Relaxed structures: C2/m Ga2O3(100) on C2/m Al2O3(100)

1 cell of Ga2O3(100) on 1 of Al2O3(100), with [010] along [010]; the film is strained by −3.4% and −4.5% in the plane and +4.9% along its normal. The learned potential PET-MAD placed the film on the substrate, for up to three pairs of terminations. DFT then relaxed up to 6 Å on each side of the interface, with the rest of the substrate held and the rest of the film rigid, and the same atoms of each slab alone.

The interface (16 Al, 16 Ga and 48 O atoms), relaxed in r2SCAN+rVV10:
80
Lattice="2.9028 0 0 0 5.6097 0 0 0 60.48" pbc="T T F"
O 1.452 1.139 7.337
O 1.451 4.311 7.362
Al 0 5.534 7.595
Al 1.452 2.719 8.175
O 0.001 2.703 9.19
O 0.001 5.559 9.414
Al 1.452 5.522 10.381
Al 0.001 2.798 11.072
O 1.452 3.965 11.165
O 1.452 1.454 11.27
O 0 2.636 13.018
O 0 0.106 13.146
Al 1.451 1.284 13.188
Al 0 4.162 13.956
O 1.451 4.113 14.938
O 1.451 1.406 15.047
Al 0 1.357 16.028
Al 1.451 4.235 16.796
O 0 5.413 16.838
O 0 2.883 16.966
O 1.451 4.061 18.72
O 1.451 1.531 18.848
Al 0 2.709 18.89
Al 1.451 5.587 19.658
O 0 5.538 20.64
O 0 2.831 20.748
Al 1.451 2.782 21.73
Al 0 0.05 22.498
O 1.451 1.228 22.54
O 1.451 4.308 22.668
O 0 5.487 24.424
O 0 2.954 24.553
Al 1.452 4.133 24.596
Al 0 1.402 25.368
O 1.452 1.356 26.348
O 1.451 4.257 26.455
Al 0 4.209 27.435
Al 1.452 1.49 28.214
O 0 2.658 28.25
O 0 0.132 28.364
O 1.452 1.301 30.176
O 1.453 4.307 30.307
Ga 0.001 5.534 30.375
Ga 1.453 2.781 31.289
O 0.001 0.04 32.325
O 0.001 2.746 32.384
Ga 1.452 0.002 33.42
Ga 0.001 2.87 34.345
O 1.452 4.089 34.404
O 1.452 1.492 34.517
O 0.001 2.643 36.388
O 0.002 0.04 36.501
Ga 1.453 1.256 36.565
Ga 0.001 4.129 37.495
O 1.456 1.404 38.53
O 1.452 4.113 38.597
Ga 0.005 1.388 39.632
Ga 1.455 4.26 40.562
O 0.004 5.476 40.625
O 0.004 2.874 40.738
O 1.452 4.051 42.618
O 1.453 1.448 42.73
Ga 0.002 2.664 42.794
Ga 1.452 5.537 43.724
O 0.005 2.812 44.759
O 0.001 5.521 44.827
Ga 1.456 2.796 45.862
Ga 0.004 0.059 46.792
O 1.455 1.274 46.855
O 1.456 4.282 46.967
O 0.005 5.434 48.837
O 0.005 2.865 48.922
Ga 1.456 4.072 49.048
Ga 0.005 1.337 49.88
O 1.456 1.306 50.962
O 1.457 4.158 51.028
Ga 0.005 4.148 52.156
Ga 1.456 1.333 52.869
O 0.004 2.587 53.137
O 0.005 0.086 53.158

The strained slab of C2/m Ga2O3(100) alone (16 Ga and 24 O atoms), relaxed in r2SCAN+rVV10:
40
Lattice="2.9028 0 0 0 5.6097 0 0 0 36" pbc="T T F"
O 1.454 1.236 6.529
O 1.454 4.34 6.55
Ga 0.003 5.596 6.802
Ga 1.454 2.782 7.532
O 0.003 0.012 8.709
O 0.003 2.772 8.657
Ga 1.454 5.593 9.79
Ga 0.003 2.857 10.638
O 1.454 4.066 10.749
O 1.454 1.493 10.838
O 0.002 2.646 12.71
O 0.003 0.043 12.822
Ga 1.455 1.259 12.886
Ga 0.002 4.132 13.816
O 1.458 1.406 14.851
O 1.453 4.115 14.919
Ga 0.006 1.391 15.954
Ga 1.456 4.263 16.884
O 0.005 5.479 16.947
O 0.006 2.877 17.06
O 1.454 4.054 18.939
O 1.455 1.451 19.052
Ga 0.003 2.667 19.116
Ga 1.453 5.54 20.046
O 0.006 2.814 21.081
O 0.002 5.523 21.148
Ga 1.458 2.799 22.183
Ga 0.005 0.061 23.113
O 1.456 1.277 23.176
O 1.457 4.285 23.289
O 0.006 2.868 25.244
O 0.006 5.437 25.159
Ga 1.458 4.075 25.37
Ga 0.007 1.34 26.201
O 1.458 1.308 27.283
O 1.458 4.16 27.35
Ga 0.007 4.151 28.477
Ga 1.457 1.336 29.19
O 0.006 0.088 29.48
O 0.005 2.59 29.458
